Relaxed crystal structures

Li2PbO3 (C2/c), relaxed in HSE06:
{"group": "C2/c", "cell": {"a": 5.459, "b": 9.477, "c": 10.163, "beta": 100.35}, "sites": [["Li", "8f", 0.2291, 0.0752, -0.0018], ["Li", "4d", 0.25, 0.25, 0.5], ["Li", "4e", 0, 0.0858, 0.25], ["Pb", "4e", 0, 0.4166, 0.25], ["Pb", "4e", 0, 0.7489, 0.25], ["O", "8f", 0.1323, 0.2554, 0.1302], ["O", "8f", 0.1192, 0.582, 0.1306], ["O", "8f", 0.1302, 0.9095, 0.1259]]}

Na2PbO3 (C2/c), relaxed in HSE06:
{"group": "C2/c", "cell": {"a": 5.933, "b": 9.8, "c": 5.649, "beta": 111.65}, "sites": [["Na", "4e", 0, 0.2432, 0.25], ["Na", "4e", 0, 0.9176, 0.25], ["Pb", "4e", 0, 0.5911, 0.25], ["O", "4c", 0.25, 0.25, 0], ["O", "8f", 0.2109, 0.427, 0.5183]]}
